Relaxed structures: Zn0.75Mg0.25Se/In0.625Al0.375P on In0.9375Ga0.0625P(110)

Each layer is strained to the substrate's lattice, and an alloy is one quasirandom cell.

Bulk Zn0.75Mg0.25Se, strained in its (110) plane (4 Mg, 16 Se and 12 Zn atoms), relaxed in r2SCAN+rVV10:
32
Lattice="8.283 0 0 0 11.714 0 0 0 7.9475" pbc="T T T"
Zn 4.163 0.011 1
Zn 8.265 0.003 1.005
Se 2.066 4.432 0.999
Se 6.216 4.411 1.01
Zn 4.161 5.849 1.006
Zn 8.265 5.827 1.007
Se 6.215 10.297 0.995
Se 2.073 10.369 1.034
Se 4.147 1.536 2.918
Zn 2.056 2.891 2.939
Se 0.004 7.376 2.926
Se 4.135 7.414 2.925
Zn 2.046 8.812 2.932
Se 8.272 1.481 2.975
Zn 6.222 2.888 2.953
Zn 6.234 8.788 2.952
Mg 4.149 5.816 4.941
Se 1.996 10.275 4.914
Mg 4.143 11.693 4.944
Zn 8.259 -0.001 4.963
Se 2.078 4.285 4.97
Se 6.208 4.281 4.969
Mg 8.28 5.783 4.951
Se 6.272 10.214 4.975
Se 4.142 1.517 7.007
Se 8.278 1.471 6.968
Zn 2.059 2.89 7.004
Zn 6.22 2.89 7.001
Se 4.211 7.343 6.997
Se 8.234 7.315 7.004
Mg 2.068 8.781 6.984
Zn 6.241 8.772 6.993

Bulk In0.625Al0.375P, strained in its (110) plane (In0.625Al0.375P), relaxed in r2SCAN+rVV10:
{"group": "Pm", "cell": {"a": 7.974, "b": 8.283, "c": 11.714, "beta": 90.0}, "sites": [["Al", "1a", 0.6295, 0, 0.5047], ["Al", "1b", 0.1204, 0.5, 0.5028], ["Al", "1b", 0.6289, 0.5, 0.9945], ["Al", "1b", 0.629, 0.5, 0.5036], ["Al", "2c", 0.8706, 0.2537, 0.7454], ["In", "1a", 0.1195, 0, 0.5028], ["In", "1a", 0.1214, 0, 0.9937], ["In", "1a", 0.6287, 0, 0.994], ["In", "1b", 0.1215, 0.5, 0.9931], ["In", "2c", 0.3795, 0.2544, 0.7435], ["In", "2c", 0.3799, 0.2543, 0.253], ["In", "2c", 0.8706, 0.2544, 0.2533], ["P", "1a", 0.375, 0, 0.1265], ["P", "1a", 0.3879, 0, 0.6207], ["P", "1a", 0.8608, 0, 0.6359], ["P", "1a", 0.8751, 0, 0.1305], ["P", "1b", 0.3747, 0.5, 0.6111], ["P", "1b", 0.3885, 0.5, 0.1165], ["P", "1b", 0.8615, 0.5, 0.1204], ["P", "1b", 0.8744, 0.5, 0.6264], ["P", "2c", 0.1131, 0.2498, 0.8639], ["P", "2c", 0.1238, 0.264, 0.3843], ["P", "2c", 0.6269, 0.25, 0.3941], ["P", "2c", 0.6373, 0.2637, 0.8738]]}

A superlattice of the two layers (12 Al, 20 In, 8 Mg, 32 P, 32 Se and 24 Zn atoms), relaxed in r2SCAN:
128
Lattice="8.283 0 0 0 11.714 0 0 0 31.8426" pbc="T T T"
Zn 4.14 0.001 0.84
Zn 8.277 6.006 0.838
Zn 4.144 6.013 0.869
Se 2.067 10.22 0.918
Se 6.206 10.217 0.938
Zn 8.272 11.703 0.917
Se 2.069 4.538 1.082
Se 6.209 4.539 1.077
Se 4.139 1.49 2.827
Se 8.275 1.437 2.937
Zn 2.051 2.87 2.93
Zn 6.223 2.863 2.917
Se 0 7.374 2.908
Se 4.138 7.408 2.928
Zn 2.049 8.773 2.921
Zn 6.232 8.762 2.95
Se 6.208 4.248 4.938
Se 2.07 4.271 4.949
Mg 4.154 5.776 4.915
Mg 8.267 5.762 4.904
Se 6.267 10.22 4.942
Se 2.007 10.276 4.866
Mg 4.148 11.699 4.897
Zn 8.263 11.706 4.934
Se 8.279 1.459 6.937
Se 8.226 7.299 6.948
Mg 2.06 8.755 6.927
Se 4.14 1.504 6.964
Zn 2.058 2.878 6.974
Zn 6.218 2.872 6.971
Se 4.204 7.32 6.962
Zn 6.232 8.761 6.951
Se 2.064 4.421 8.909
Se 6.211 4.397 8.92
Zn 4.157 5.841 8.935
Zn 8.261 5.814 8.904
Se 2.074 10.342 8.925
Se 6.212 10.281 8.902
Zn 4.159 11.71 8.903
Zn 8.268 11.698 8.908
Se 4.142 1.511 10.83
Zn 2.055 2.877 10.844
Se 0.004 7.368 10.821
Zn 2.049 8.802 10.836
Se 8.274 1.457 10.876
Zn 6.219 2.861 10.852
Se 4.135 7.394 10.87
Zn 6.232 8.773 10.861
Mg 8.268 5.766 12.826
Se 2.007 10.249 12.828
Se 2.072 4.286 12.856
Se 6.209 4.263 12.858
Mg 4.156 5.775 12.873
Se 6.266 10.188 12.89
Mg 4.15 11.671 12.857
Zn 8.262 11.688 12.861
Se 0 1.531 14.813
Se 4.142 1.524 14.891
Se 8.219 7.317 14.865
Mg 2.072 8.741 14.895
Zn 2.088 2.967 14.954
Zn 6.197 2.963 14.966
Se 4.218 7.263 14.993
Zn 6.235 8.816 14.977
P 2.188 4.404 16.804
P 6.103 4.384 16.824
P 6.215 10.197 16.849
P 2.076 10.223 16.886
In 8.278 5.723 17.003
Al 4.157 5.761 16.955
In 0.004 11.661 16.966
In 4.145 11.653 17.034
P 0.002 1.534 18.938
In 2.114 2.994 18.937
P 4.143 7.147 18.903
In 2.115 8.733 18.937
In 6.176 8.72 18.925
In 6.178 2.992 18.959
P 0.006 7.279 19.012
P 4.148 1.419 19.099
P 2.072 4.641 20.919
P 6.217 4.646 20.928
In 0.006 11.647 20.936
Al 0.004 5.942 20.958
Al 4.144 5.923 20.95
P 2.19 10.236 21.02
P 6.102 10.235 21.004
Al 4.145 11.654 20.974
P 4.145 1.423 22.817
P 0.003 7.468 22.805
P 0.002 1.535 22.904
In 2.107 2.978 22.86
In 6.181 2.979 22.864
P 4.144 7.358 22.904
Al 2.103 8.748 22.884
Al 6.185 8.749 22.876
P 2.07 10.136 24.816
P 6.216 10.135 24.811
P 2.187 4.515 24.884
P 6.098 4.516 24.887
In 0.001 5.902 24.861
Al 4.143 5.901 24.854
In 4.143 11.649 24.89
In 0.001 11.659 24.883
P 0 1.511 26.904
In 2.108 2.991 26.937
In 6.176 2.99 26.938
P 4.142 7.162 26.878
In 2.105 8.715 26.93
In 6.178 8.715 26.93
P 4.142 1.389 27.008
P 0 7.271 27.008
P 2.07 4.626 28.934
P 6.211 4.627 28.932
Al 4.141 5.922 28.915
In 0 11.675 28.932
Al 4.141 11.677 28.924
Al 8.282 5.932 28.951
P 2.177 10.266 28.967
P 6.105 10.266 28.971
P 4.14 1.389 30.813
In 2.084 2.907 30.815
In 6.195 2.906 30.809
P 4.14 7.404 30.803
P 8.281 7.443 30.805
Al 2.088 8.733 30.786
Al 6.191 8.733 30.792
P 8.281 1.47 30.967
